Relaxed structures from a DFT study of interstitial H near the interface of SiO2 on the polar faces of 4H-SiC

They can include metastable forms and reference structures, such as a clean host or a free molecule. Learned potentials proposed many of the starting structures, and made any amorphous part.

A periodic cell (C91H9O63Si120, net moment 1 μB), relaxed in r2SCAN:
283
Lattice="11.0972 0 0 -0.4268 11.089 0 -0.8096 0.6209 25.9901" pbc="T T T"
C 4.056 4.638 0.504
C 4.923 1.644 0.61
C 3.161 7.627 0.644
C 7.956 1.049 0.73
C 1.888 2.383 0.75
C 0.972 5.3 0.727
C 6.148 6.861 0.692
C 8.264 9.032 0.688
C 10.843 0.108 0.753
C 10.011 3.057 0.772
C 7.029 3.894 0.771
C 9.176 6.067 0.8
C 0.177 8.288 0.798
C 5.296 9.816 0.777
C 2.31 10.558 0.753
Si 3.625 2.888 1.245
Si 2.748 5.857 1.193
Si 6.583 2.181 1.341
Si 5.74 5.127 1.319
Si 7.851 7.326 1.348
Si 4.875 8.089 1.348
Si 7.027 10.324 1.279
Si 1.449 0.664 1.38
Si 0.602 3.571 1.385
Si 8.736 4.317 1.384
Si -0.233 6.586 1.434
Si 1.881 8.825 1.355
Si 9.973 9.501 1.376
Si 4.026 11.048 1.35
Si 9.634 1.366 1.493
C 2.748 5.836 3.128
C 6.584 2.147 3.224
C 3.61 2.894 3.164
C 5.723 5.112 3.2
C 7.87 7.315 3.227
C 4.872 8.072 3.218
C 1.898 8.801 3.234
C 7.028 10.306 3.189
C 4.03 11.038 3.23
C 1.463 0.662 3.256
C 9.594 1.388 3.325
C 0.612 3.607 3.256
C 8.73 4.352 3.255
C -0.229 6.571 3.282
C 9.992 9.521 3.256
Si 5.303 3.379 3.833
Si 2.329 4.118 3.826
Si 4.443 6.341 3.824
Si 6.585 8.57 3.833
Si 6.169 0.424 3.857
Si 3.174 1.172 3.856
Si 0.204 1.891 3.908
Si 8.29 2.623 3.886
Si 10.442 4.839 3.889
Si 7.435 5.591 3.855
Si 1.49 7.064 3.854
Si 9.576 7.802 3.883
Si 3.602 9.307 3.865
Si 0.612 10.024 3.879
Si 8.716 10.753 3.894
C 5.306 3.37 5.739
C 2.338 4.114 5.735
C 7.437 5.587 5.745
C 4.447 6.333 5.729
C 1.487 7.064 5.747
C 6.585 8.555 5.735
C 6.163 0.408 5.752
C 3.178 1.16 5.76
C 0.195 1.888 5.789
C 8.29 2.624 5.768
C 10.437 4.841 5.768
C 9.578 7.799 5.768
C 3.601 9.294 5.758
C 0.614 10.02 5.774
C 8.718 10.746 5.777
Si 1.476 0.66 6.402
Si 9.573 1.388 6.384
Si 6.58 2.129 6.376
Si 3.607 2.882 6.385
Si 0.634 3.619 6.38
Si 8.722 4.353 6.373
Si 5.724 5.101 6.359
Si 2.756 5.835 6.383
Si -0.222 6.57 6.372
Si 7.859 7.319 6.364
Si 4.88 8.058 6.371
Si 1.902 8.79 6.389
Si 10.004 9.524 6.398
Si 7.01 10.27 6.394
Si 4.031 11.016 6.391
C 5.724 5.107 8.246
C 7.859 7.328 8.242
C 1.476 0.666 8.295
C 9.574 1.388 8.26
C 6.578 2.123 8.263
C 3.611 2.881 8.289
C 0.64 3.623 8.261
C 8.728 4.354 8.254
C 2.756 5.837 8.284
C -0.216 6.578 8.251
C 4.884 8.06 8.269
C 1.904 8.793 8.283
C 10.008 9.531 8.286
C 7.011 10.275 8.289
C 4.032 11.017 8.291
Si 6.99 3.854 8.842
Si 9.159 6.11 8.833
Si 7.871 0.914 8.917
Si 4.88 1.648 8.942
Si 1.907 2.397 8.926
Si 10.036 3.103 8.854
Si 4.032 4.604 8.92
Si 1.049 5.343 8.912
Si 6.161 6.827 8.892
Si 3.186 7.563 8.919
Si 0.195 8.298 8.906
Si 8.294 9.042 8.907
Si 5.306 9.78 8.925
Si 2.329 10.52 8.919
Si -0.667 11.263 8.911
C 10.048 3.094 10.718
C 6.984 3.847 10.697
C 9.16 6.118 10.685
C 7.877 0.921 10.833
C 1.907 2.407 10.836
C 4.037 4.608 10.83
C 1.05 5.341 10.826
C 6.165 6.828 10.794
C 3.192 7.567 10.828
C 0.193 8.294 10.8
C 8.295 9.043 10.806
C 5.308 9.782 10.833
C 2.326 10.522 10.812
C -0.669 11.272 10.807
C 4.88 1.647 10.874
Si 8.73 4.353 11.113
Si 1.47 0.673 11.418
Si 5.769 5.09 11.399
Si -0.259 6.56 11.407
Si 7.88 7.298 11.399
Si 1.896 8.798 11.428
Si 10.012 9.541 11.406
Si 7.02 10.277 11.448
Si 9.586 1.424 11.459
Si 6.604 2.162 11.458
Si 3.601 2.898 11.502
Si 0.602 3.619 11.461
Si 2.764 5.843 11.458
Si 4.9 8.058 11.471
Si 4.021 10.996 11.486
C 8.738 4.337 12.84
C 1.476 0.674 13.28
C 5.814 5.078 13.285
C -0.286 6.532 13.313
C 7.9 7.269 13.301
C 1.878 8.794 13.308
C 10.016 9.557 13.281
C 7.021 10.277 13.34
C 9.584 1.451 13.442
C 6.619 2.174 13.397
C 0.565 3.623 13.419
C 2.783 5.857 13.366
C 4.918 8.053 13.421
C 4.02 10.978 13.415
C 3.584 2.917 13.468
Si 7.636 5.437 13.814
Si 8.355 2.876 13.896
Si 10.195 4.791 13.865
Si 4.552 6.297 13.933
Si 1.421 7.069 13.907
Si 9.596 7.813 13.864
Si 0.618 10.042 13.899
Si 8.729 10.778 13.941
Si 6.172 0.424 13.973
Si 3.164 1.145 13.971
Si 0.224 1.872 14.002
Si 5.346 3.41 13.973
Si 2.25 4.191 14.036
Si 6.661 8.526 13.977
Si 3.556 9.214 14.045
C 8.719 4.404 15.165
H 1.266 7.139 15.356
O 9.537 7.949 15.499
O 6.073 0.422 15.595
O 2.961 1.03 15.608
O 5.501 3.621 15.612
O 4.779 6.163 15.571
O 6.986 8.569 15.617
O 0.675 10.21 15.551
O 8.734 10.526 15.579
O 0.427 1.658 15.67
O 2.013 4.477 15.657
O 3.33 8.943 15.671
Si 8.486 9.014 16.142
Si 1.534 0.547 16.228
H 8.701 4.446 16.251
Si 5.183 4.913 16.532
Si 6.232 0.752 17.149
H 10.401 1.72 17.096
Si 2.402 5.135 17.085
O 2.437 6.75 17.125
Si 3.077 8.248 17.126
O 7.46 1.787 17.326
O 3.88 4.58 17.438
O 4.897 1.48 17.733
O 6.281 5.28 17.662
O 8.752 8.974 17.715
O 4.533 8.187 17.82
O 1.228 11.512 17.835
O 6.069 10.42 17.901
O 10.028 1.534 17.971
O 2.085 9.105 18.086
O 1.472 4.547 18.281
Si 8.618 2.164 18.387
O 8.751 3.787 18.518
O 8.965 6.499 18.716
Si 5.575 9.074 18.663
Si 8.393 8.004 18.948
Si 1.483 10.337 18.947
Si 4.572 2.221 19.135
O 6.781 8.072 19.065
O 3 2.585 19.272
Si 5.9 5.048 19.258
O 5.48 3.501 19.436
Si 8.723 5.087 19.484
Si 1.878 3.679 19.59
H 4.866 5.957 19.743
O 0.071 10.037 19.67
O 8.164 1.493 19.791
O 4.861 9.55 20.025
O 7.25 5.225 20.142
O 0.548 2.989 20.205
O 2.514 10.682 20.174
O 4.992 1.165 20.274
O 9.052 8.604 20.285
O 9.837 4.88 20.642
Si 4.065 10.781 20.683
O 2.439 4.7 20.775
Si 10.084 9.72 20.822
Si 8.664 1.194 21.29
Si -0.501 3.603 21.29
O 9.242 11.01 21.314
O 9.543 2.492 21.745
O 1.053 6.763 21.712
Si 1.627 5.293 22.021
O -0.247 9.058 22.095
O 7.345 0.979 22.22
O 4.503 10.727 22.244
O 0.474 4.25 22.475
Si 0.165 7.665 22.758
Si 5.61 11.592 23.08
H 2.933 6.675 23.22
O 9.97 6.782 23.183
O 2.714 5.72 23.317
O 5.221 1.686 23.801
O 1.165 7.875 24.022
O 3.823 3.695 24.127
O 8.866 4.453 24.075
O 3.853 8.021 24.229
O 2.605 1.521 24.322
O 9.784 2.031 24.313
O 5.133 5.938 24.319
O 6.618 8.284 24.254
O 2.391 10.083 24.335
O 8.671 10.395 24.307
O 6.125 10.7 24.311
O -0.016 11.187 24.332
Si 9.591 5.876 24.474
Si 4.016 2.207 24.728
Si 3.743 5.16 24.693
Si 5.319 7.492 24.834
Si 2.414 8.552 24.816
Si 7.28 9.704 24.835
Si 1.482 11.283 24.91
Si 9.623 11.618 24.888
Si 8.808 3.12 25.044
O 7.452 2.145 25.311
O -0.08 5.69 25.271
O 8.534 6.764 25.332
H 0.997 3.011 25.644
H 6.281 4.503 25.668
H -0.656 8.867 25.692
H 4.458 10.448 25.675

A periodic cell (C91H9O63Si120, charge -1), relaxed in r2SCAN:
283
Lattice="11.0972 0 0 -0.4268 11.089 0 -0.8096 0.6209 25.9901" pbc="T T T"
C 4.072 4.657 0.463
C 4.944 1.642 0.649
C 3.182 7.647 0.608
C 7.969 1.055 0.735
C 0.96 5.324 0.731
C 6.174 6.886 0.701
C 8.289 9.044 0.704
C 10.863 0.131 0.761
C 1.891 2.404 0.753
C 10.016 3.066 0.788
C 7.041 3.903 0.78
C 9.181 6.081 0.826
C 0.191 8.304 0.795
C 5.313 9.832 0.787
C 2.326 10.582 0.756
Si 2.76 5.871 1.132
Si 3.638 2.923 1.205
Si 6.603 2.189 1.345
Si 5.741 5.147 1.27
Si 4.883 8.099 1.321
Si 1.907 8.833 1.323
Si 7.042 10.336 1.265
Si 1.469 0.681 1.372
Si 0.607 3.598 1.375
Si 8.742 4.332 1.392
Si -0.225 6.604 1.435
Si 7.861 7.339 1.358
Si 9.995 9.517 1.367
Si 4.041 11.057 1.359
Si 9.642 1.38 1.488
C 2.754 5.856 3.111
C 6.6 2.163 3.236
C 3.626 2.914 3.15
C 5.732 5.125 3.185
C 7.88 7.335 3.241
C 4.882 8.085 3.213
C 1.911 8.818 3.223
C 7.04 10.324 3.192
C 4.04 11.048 3.242
C 1.475 0.683 3.257
C 9.607 1.399 3.328
C 0.623 3.622 3.26
C 8.74 4.367 3.268
C -0.22 6.587 3.292
C 10.007 9.534 3.256
Si 3.191 1.194 3.847
Si 5.314 3.401 3.832
Si 2.346 4.14 3.808
Si 7.44 5.607 3.849
Si 4.451 6.352 3.811
Si 1.503 7.084 3.839
Si 6.594 8.584 3.834
Si 6.176 0.441 3.857
Si 0.215 1.908 3.915
Si 8.303 2.643 3.887
Si 10.45 4.857 3.888
Si 9.586 7.819 3.887
Si 3.61 9.318 3.857
Si 0.626 10.039 3.872
Si 8.732 10.762 3.893
C 5.316 3.39 5.74
C 2.347 4.135 5.729
C 7.444 5.605 5.746
C 4.457 6.352 5.724
C 1.498 7.083 5.743
C 6.592 8.575 5.737
C 6.174 0.426 5.754
C 3.188 1.184 5.756
C 0.204 1.906 5.793
C 8.301 2.64 5.771
C 10.447 4.859 5.77
C 9.588 7.818 5.773
C 3.61 9.313 5.757
C 0.626 10.039 5.772
C 8.728 10.764 5.778
Si 1.485 0.678 6.4
Si 9.582 1.404 6.386
Si 6.589 2.147 6.375
Si 3.616 2.903 6.382
Si 0.644 3.638 6.378
Si 8.731 4.37 6.371
Si 5.732 5.12 6.357
Si 2.766 5.853 6.377
Si -0.212 6.588 6.369
Si 7.867 7.337 6.362
Si 4.887 8.075 6.368
Si 1.911 8.807 6.386
Si 10.015 9.541 6.398
Si 7.018 10.287 6.394
Si 4.04 11.035 6.386
C 5.729 5.119 8.245
C -0.21 6.59 8.249
C 7.864 7.34 8.241
C 1.482 0.678 8.293
C 9.579 1.399 8.261
C 6.583 2.135 8.262
C 3.616 2.893 8.285
C 0.647 3.636 8.26
C 8.733 4.365 8.251
C 2.762 5.849 8.28
C 4.888 8.071 8.267
C 1.909 8.805 8.28
C 10.014 9.544 8.285
C 7.017 10.288 8.289
C 4.037 11.028 8.287
Si 6.994 3.865 8.842
Si 9.165 6.121 8.831
Si 7.876 0.925 8.92
Si 4.884 1.659 8.941
Si 1.912 2.408 8.927
Si 10.041 3.114 8.855
Si 4.035 4.616 8.92
Si 1.055 5.354 8.913
Si 6.166 6.838 8.892
Si 3.19 7.573 8.918
Si 0.2 8.308 8.905
Si 8.299 9.053 8.907
Si 5.31 9.791 8.924
Si 2.333 10.53 8.918
Si -0.662 11.274 8.912
C 10.051 3.099 10.718
C 6.985 3.853 10.694
C 9.162 6.123 10.681
C 7.879 0.927 10.833
C 1.908 2.413 10.835
C 4.038 4.613 10.829
C 1.052 5.347 10.824
C 6.166 6.834 10.79
C 3.193 7.572 10.826
C 0.194 8.3 10.796
C 8.296 9.05 10.803
C 5.31 9.788 10.831
C 2.327 10.528 10.807
C -0.667 11.279 10.806
C 4.88 1.655 10.872
Si 8.732 4.358 11.114
Si 1.473 0.679 11.419
Si 5.771 5.096 11.399
Si -0.257 6.565 11.406
Si 7.882 7.303 11.397
Si 1.897 8.803 11.428
Si 10.014 9.547 11.407
Si 9.587 1.429 11.465
Si 6.606 2.167 11.461
Si 3.601 2.904 11.509
Si 0.604 3.625 11.465
Si 2.765 5.848 11.464
Si 4.901 8.064 11.472
Si 7.02 10.283 11.451
Si 4.02 11.002 11.487
C 8.737 4.338 12.838
C 1.476 0.678 13.274
C 5.814 5.08 13.278
C -0.286 6.534 13.307
C 7.9 7.271 13.292
C 1.876 8.798 13.302
C 10.015 9.559 13.276
C 7.018 10.28 13.341
C 9.583 1.451 13.446
C 6.618 2.176 13.395
C 0.563 3.626 13.416
C 2.782 5.86 13.368
C 4.918 8.055 13.414
C 4.015 10.98 13.407
C 3.581 2.92 13.472
Si 7.635 5.438 13.813
Si 8.354 2.879 13.899
Si 10.194 4.793 13.866
Si 4.553 6.298 13.937
Si 1.419 7.074 13.909
Si 9.595 7.815 13.86
Si 0.616 10.047 13.899
Si 6.162 0.426 13.979
Si 3.16 1.145 13.98
Si 0.227 1.873 14.009
Si 5.346 3.413 13.977
Si 6.66 8.525 13.977
Si 3.554 9.214 14.048
Si 8.727 10.774 13.951
Si 2.245 4.196 14.055
C 8.718 4.408 15.164
H 1.254 7.15 15.354
O 9.537 7.941 15.488
O 0.664 10.212 15.543
O 6.027 0.423 15.59
O 2.951 1.017 15.61
O 5.509 3.623 15.605
O 4.797 6.161 15.562
O 6.986 8.554 15.607
O 8.729 10.507 15.58
O 0.436 1.661 15.666
O 1.984 4.478 15.663
O 3.326 8.934 15.661
Si 8.483 8.995 16.155
Si 1.526 0.538 16.252
H 8.697 4.447 16.251
Si 5.178 4.91 16.539
H 10.385 1.773 17.092
Si 2.382 5.119 17.115
O 2.437 6.736 17.084
Si 3.074 8.23 17.126
Si 6.191 0.717 17.162
O 7.406 1.764 17.318
O 3.868 4.557 17.408
O 6.265 5.278 17.666
O 8.752 8.918 17.717
O 4.847 1.394 17.775
O 4.538 8.152 17.791
O 6.081 10.366 17.847
O 1.207 11.478 17.847
O 9.971 1.472 17.911
O 2.085 9.093 18.066
O 1.475 4.562 18.316
Si 8.578 2.101 18.385
O 8.692 3.721 18.52
Si 5.58 9.038 18.64
O 8.929 6.423 18.684
Si 8.392 7.934 18.953
O 6.775 8.033 19.048
Si 1.455 10.29 18.967
Si 4.525 2.193 19.163
O 2.98 2.618 19.282
Si 5.874 5.004 19.264
O 5.504 3.438 19.378
Si 8.693 5.025 19.493
Si 1.848 3.712 19.68
H 4.81 5.879 19.744
O 0.049 9.965 19.668
O 8.148 1.354 19.755
O 4.853 9.55 19.971
O 0.485 2.93 20.104
O 7.217 5.196 20.144
O 2.495 10.638 20.18
O 4.935 1.153 20.325
O 9.055 8.508 20.284
O 9.781 4.793 20.644
Si 4.045 10.741 20.683
O 2.331 4.652 20.894
Si -0.984 9.585 20.873
Si 8.672 1.074 21.259
Si -0.509 3.513 21.26
O 9.236 10.887 21.319
O 1.063 6.783 21.442
O 9.518 2.385 21.693
O -0.221 8.927 22.11
O 7.341 0.873 22.192
Si 1.518 5.359 22.215
O 4.522 10.618 22.229
O 0.42 4.08 22.443
Si 0.255 7.446 22.726
Si 5.618 11.492 23.061
O 9.832 6.881 23.19
O 2.777 5.52 23.305
H 0.696 5.99 23.393
O 5.203 1.54 23.809
O 1.199 7.999 23.989
O 8.798 4.487 24.108
O 9.774 2.065 24.325
O 4.242 3.717 24.275
O 5.178 6.017 24.326
O 3.981 8.212 24.273
O 6.712 8.281 24.27
O 8.723 10.414 24.34
O 6.168 10.673 24.331
O 0.023 11.271 24.333
O 2.623 1.644 24.382
Si 9.541 5.93 24.447
O 2.461 10.179 24.36
Si 3.755 5.207 24.521
Si 4.101 2.218 24.748
Si 2.471 8.598 24.73
Si 5.363 7.544 24.817
Si 7.34 9.697 24.836
Si 1.524 11.357 24.898
Si 9.653 11.658 24.881
Si 8.796 3.151 25.042
O 7.444 2.161 25.328
O -0.164 5.7 25.311
O 8.492 6.777 25.371
H 0.992 3.033 25.648
H 6.269 4.507 25.676
H -0.636 8.868 25.688
H 4.469 10.465 25.685

A periodic cell (C91H9O63Si120, charge -1), relaxed in r2SCAN:
283
Lattice="11.0972 0 0 -0.4268 11.089 0 -0.8096 0.6209 25.9901" pbc="T T T"
C 4.075 4.643 0.506
C 7.981 1.063 0.72
C 4.943 1.644 0.663
C 1.004 5.311 0.737
C 6.178 6.871 0.705
C 3.209 7.645 0.66
C 8.296 9.04 0.692
C 10.865 0.129 0.762
C 1.9 2.394 0.769
C 10.035 3.065 0.793
C 7.05 3.904 0.771
C 9.224 6.086 0.776
C 0.209 8.306 0.804
C 5.323 9.83 0.788
C 2.331 10.574 0.769
Si 3.638 2.911 1.236
Si 2.776 5.872 1.17
Si 6.613 2.189 1.339
Si 5.753 5.14 1.286
Si 7.882 7.327 1.328
Si 4.902 8.097 1.34
Si 1.92 8.828 1.345
Si 7.055 10.337 1.253
Si 1.472 0.674 1.379
Si 0.623 3.598 1.385
Si 8.764 4.338 1.359
Si -0.199 6.597 1.419
Si 10.005 9.512 1.364
Si 4.047 11.051 1.365
Si 9.65 1.382 1.484
C 2.769 5.851 3.135
C 6.609 2.161 3.232
C 3.632 2.907 3.169
C 8.751 4.371 3.247
C 5.742 5.119 3.194
C 7.896 7.326 3.223
C 4.899 8.081 3.227
C 1.921 8.815 3.24
C 7.05 10.322 3.185
C 4.048 11.043 3.247
C 1.48 0.677 3.265
C 9.614 1.397 3.326
C 0.633 3.614 3.271
C -0.201 6.58 3.285
C 10.015 9.53 3.255
Si 5.323 3.395 3.838
Si 2.353 4.135 3.822
Si 7.453 5.603 3.843
Si 4.464 6.349 3.823
Si 1.513 7.079 3.849
Si 6.612 8.578 3.828
Si 6.186 0.437 3.854
Si 3.196 1.186 3.856
Si 0.221 1.904 3.918
Si 8.313 2.645 3.877
Si 10.46 4.854 3.883
Si 9.6 7.81 3.877
Si 3.622 9.313 3.866
Si 0.632 10.033 3.877
Si 8.74 10.76 3.889
C 5.321 3.385 5.745
C 2.351 4.13 5.74
C 7.45 5.601 5.742
C 4.463 6.348 5.733
C 6.602 8.571 5.735
C 6.179 0.422 5.753
C 3.192 1.178 5.763
C 0.208 1.901 5.797
C 8.305 2.639 5.766
C 10.45 4.855 5.769
C 1.502 7.078 5.752
C 9.594 7.812 5.768
C 3.617 9.309 5.765
C 0.629 10.034 5.777
C 8.733 10.761 5.777
Si 1.488 0.673 6.403
Si 9.585 1.401 6.383
Si 6.594 2.143 6.374
Si 3.62 2.898 6.387
Si 0.646 3.634 6.38
Si 8.735 4.367 6.369
Si 5.738 5.116 6.359
Si 2.771 5.849 6.383
Si -0.209 6.583 6.369
Si 7.874 7.332 6.359
Si 4.895 8.072 6.37
Si 1.915 8.803 6.39
Si 10.017 9.536 6.396
Si 7.024 10.283 6.392
Si 4.045 11.031 6.39
C 5.729 5.114 8.248
C 7.864 7.335 8.24
C 1.481 0.674 8.296
C 9.578 1.395 8.26
C 6.583 2.131 8.262
C 3.616 2.889 8.291
C 0.646 3.632 8.263
C 8.732 4.361 8.251
C 2.762 5.845 8.286
C -0.211 6.585 8.25
C 4.889 8.067 8.27
C 1.909 8.801 8.284
C 10.013 9.539 8.284
C 7.016 10.283 8.289
C 4.037 11.025 8.291
Si 6.993 3.861 8.842
Si 9.163 6.116 8.831
Si 7.875 0.921 8.918
Si 4.884 1.655 8.944
Si 1.911 2.405 8.929
Si 10.04 3.11 8.854
Si 4.035 4.611 8.924
Si 1.054 5.349 8.915
Si 6.165 6.834 8.892
Si 3.19 7.569 8.921
Si 0.198 8.304 8.904
Si 8.297 9.049 8.905
Si 5.309 9.787 8.925
Si 2.332 10.526 8.92
Si -0.664 11.27 8.911
C 10.045 3.096 10.718
C 6.979 3.849 10.696
C 9.156 6.119 10.682
C 7.872 0.923 10.831
C 1.902 2.41 10.838
C 4.032 4.609 10.835
C 1.046 5.343 10.828
C 6.16 6.83 10.792
C 3.187 7.567 10.829
C 0.187 8.296 10.796
C 8.289 9.045 10.801
C 5.303 9.784 10.832
C 2.321 10.525 10.81
C -0.674 11.275 10.805
C 4.874 1.65 10.877
Si 8.726 4.354 11.113
Si 1.465 0.675 11.42
Si 5.765 5.092 11.401
Si -0.264 6.561 11.406
Si 7.875 7.299 11.396
Si 1.889 8.799 11.427
Si 10.006 9.543 11.403
Si 7.013 10.279 11.447
Si 9.58 1.426 11.461
Si 6.599 2.163 11.462
Si 3.594 2.899 11.513
Si 0.597 3.621 11.466
Si 2.758 5.843 11.467
Si 4.893 8.06 11.474
Si 4.013 10.997 11.49
C 8.727 4.336 12.838
C 1.463 0.674 13.277
C 5.803 5.077 13.283
C -0.298 6.531 13.308
C 7.888 7.268 13.292
C 1.864 8.793 13.3
C 10.002 9.555 13.271
C 7.008 10.276 13.335
C 9.571 1.449 13.441
C 6.608 2.172 13.397
C 0.552 3.621 13.421
C 2.77 5.855 13.375
C 4.904 8.051 13.418
C 4.003 10.976 13.413
C 3.569 2.914 13.481
Si 7.624 5.435 13.813
Si 8.343 2.877 13.898
Si 10.183 4.79 13.866
Si 4.541 6.294 13.941
Si 1.407 7.071 13.909
Si 9.582 7.813 13.858
Si 0.602 10.04 13.894
Si 8.715 10.773 13.941
Si 6.153 0.421 13.976
Si 3.145 1.139 13.987
Si 0.211 1.868 14.009
Si 5.334 3.408 13.979
Si 6.647 8.523 13.971
Si 2.23 4.191 14.063
Si 3.537 9.21 14.051
C 8.707 4.407 15.164
H 1.24 7.147 15.354
O 9.52 7.944 15.488
O 0.642 10.199 15.538
O 6.028 0.409 15.588
O 2.926 1.007 15.618
O 5.494 3.618 15.609
O 4.776 6.156 15.57
O 6.968 8.559 15.602
O 8.716 10.514 15.572
O 0.405 1.648 15.669
O 1.958 4.47 15.676
O 3.286 8.927 15.662
Si 8.464 9.002 16.143
Si 1.495 0.524 16.248
H 8.687 4.448 16.249
Si 5.157 4.903 16.541
H 10.366 1.738 17.137
Si 2.361 5.111 17.125
O 2.404 6.727 17.102
Si 3.02 8.233 17.129
Si 6.194 0.731 17.152
O 7.416 1.778 17.284
O 3.846 4.55 17.413
O 4.858 1.434 17.747
O 6.241 5.263 17.673
O 8.719 8.945 17.705
O 4.481 8.181 17.797
O 1.143 11.462 17.845
O 6.051 10.389 17.87
O 9.954 1.501 17.979
O 2.011 9.078 18.067
Si 8.549 2.161 18.378
O 1.47 4.553 18.35
O 8.688 3.782 18.479
Si 5.533 9.053 18.644
O 8.907 6.468 18.696
Si 8.337 7.97 18.939
O 6.721 8.025 19.007
Si 1.4 10.284 18.973
Si 4.507 2.182 19.149
O 2.936 2.539 19.23
Si 5.847 5.014 19.272
O 5.425 3.464 19.417
Si 8.677 5.062 19.485
Si 1.838 3.637 19.665
H 4.803 5.917 19.744
O 0.009 9.958 19.706
O 8.044 1.502 19.764
O 4.824 9.542 19.994
O 7.2 5.192 20.142
O 2.467 10.664 20.145
O 0.462 2.945 20.172
O 4.921 1.139 20.299
O 8.942 8.594 20.267
O 9.777 4.833 20.63
Si 4.003 10.739 20.685
O 2.43 4.505 20.913
Si 9.99 9.671 20.867
O 9.148 11.007 21.234
Si 8.579 1.179 21.254
Si -0.558 3.563 21.296
O 9.441 2.471 21.724
O 1.032 6.556 21.668
H 1.72 8.659 22.134
O 7.273 0.933 22.195
Si 1.611 5.166 22.176
O -0.521 9.042 22.198
O 4.462 10.654 22.236
O 0.39 4.104 22.504
Si 0.539 7.831 22.636
Si 5.581 11.493 23.072
O -0.891 6.82 23.184
O 2.513 5.42 23.507
O 5.208 1.531 23.874
O 8.882 4.533 24.12
O 1.163 7.812 24.216
O 9.797 2.078 24.324
O 4.186 3.706 24.261
O 5.062 6.014 24.303
O 3.975 8.239 24.298
O 6.717 8.225 24.297
O 8.701 10.433 24.33
O 6.153 10.613 24.287
O 0.008 11.265 24.341
O 2.62 1.609 24.388
Si 9.732 5.958 24.408
O 2.389 10.125 24.366
Si 3.676 5.173 24.598
Si 4.08 2.21 24.773
Si 5.335 7.527 24.823
Si 2.458 8.562 24.785
Si 7.34 9.67 24.823
Si 1.505 11.332 24.912
Si 9.641 11.664 24.882
Si 8.836 3.185 25.036
O 7.477 2.179 25.317
O -0.039 5.57 25.33
O 8.695 6.849 25.339
H 1.004 3.031 25.664
H 6.26 4.509 25.666
H -0.607 8.865 25.698
H 4.468 10.451 25.686
